Relaxed structures: NaPSe3

In NaPSe3, every P atom was replaced by As or Sb. Each began in the structure of NaPSe3, and the atoms and the lattice relaxed within its symmetry.

NaPSe3 (C2/m), relaxed in HSE06:
{"group": "C2/m", "cell": {"a": 11.787, "b": 8.185, "c": 6.909, "beta": 123.84}, "sites": [["Na", "4g", 0, 0.2368, 0], ["P", "4i", 0.1552, 0, 0.5903], ["Se", "4h", 0, 0.2046, 0.5], ["Se", "4i", 0.189, 0.5, 0.0451], ["Se", "4i", 0.2168, 0, 0.3482]]}

NaAsSe3 (C2/m), relaxed in PBEsol:
{"group": "C2/m", "cell": {"a": 11.392, "b": 8.127, "c": 6.545, "beta": 120.25}, "sites": [["As", "4i", 0.1643, 0, 0.582], ["Na", "4g", 0, 0.2231, 0], ["Se", "4h", 0, 0.2209, 0.5], ["Se", "4i", 0.1719, 0.5, 0.0156], ["Se", "4i", 0.24, 0, 0.2844]]}

NaAsSe3 (C2/m), relaxed in r2SCAN:
{"group": "C2/m", "cell": {"a": 11.861, "b": 7.991, "c": 6.791, "beta": 121.26}, "sites": [["As", "4i", 0.1597, 0, 0.5875], ["Na", "4g", 0, 0.235, 0], ["Se", "4h", 0, 0.2231, 0.5], ["Se", "4i", 0.183, 0.5, 0.0326], ["Se", "4i", 0.2222, 0, 0.3155]]}

NaSbSe3 (C2/m), relaxed in PBEsol:
{"group": "C2/m", "cell": {"a": 12.022, "b": 7.825, "c": 6.904, "beta": 119.66}, "sites": [["Na", "4g", 0, 0.2314, 0], ["Sb", "4i", 0.167, 0, 0.5854], ["Se", "4h", 0, 0.2428, 0.5], ["Se", "4i", 0.1742, 0.5, 0.0087], ["Se", "4i", 0.2309, 0, 0.28]]}

NaSbSe3 (C2/m), relaxed in r2SCAN:
{"group": "C2/m", "cell": {"a": 12.54, "b": 7.907, "c": 7.169, "beta": 121.94}, "sites": [["Na", "4g", 0, 0.2393, 0], ["Sb", "4i", 0.1621, 0, 0.5878], ["Se", "4h", 0, 0.2392, 0.5], ["Se", "4i", 0.1763, 0.5, 0.0232], ["Se", "4i", 0.2152, 0, 0.302]]}

NaSbSe3 (C2/m), held on the lattice of NaPSe3, relaxed in HSE06:
{"group": "C2/m", "cell": {"a": 11.789, "b": 8.185, "c": 6.913, "beta": 123.83}, "sites": [["Na", "4g", 0, 0.2285, 0], ["Sb", "4i", 0.1704, 0, 0.5958], ["Se", "4h", 0, 0.231, 0.5], ["Se", "4i", 0.1572, 0.5, 0.9908], ["Se", "4i", 0.2295, 0, 0.3033]]}

NaSbSe3 (C2/m), held on the lattice of NaPSe3, relaxed in PBEsol:
{"group": "C2/m", "cell": {"a": 11.408, "b": 7.698, "c": 6.725, "beta": 122.04}, "sites": [["Na", "4g", 0, 0.2162, 0], ["Sb", "4i", 0.175, 0, 0.5909], ["Se", "4h", 0, 0.2464, 0.5], ["Se", "4i", 0.1509, 0.5, 0.9845], ["Se", "4i", 0.2415, 0, 0.2793]]}

NaSbSe3 (C2/m), held on the lattice of NaPSe3, relaxed in r2SCAN:
{"group": "C2/m", "cell": {"a": 11.77, "b": 7.984, "c": 6.862, "beta": 123.43}, "sites": [["Na", "4g", 0, 0.227, 0], ["Sb", "4i", 0.1708, 0, 0.5935], ["Se", "4h", 0, 0.2376, 0.5], ["Se", "4i", 0.1566, 0.5, 0.9913], ["Se", "4i", 0.2299, 0, 0.2958]]}
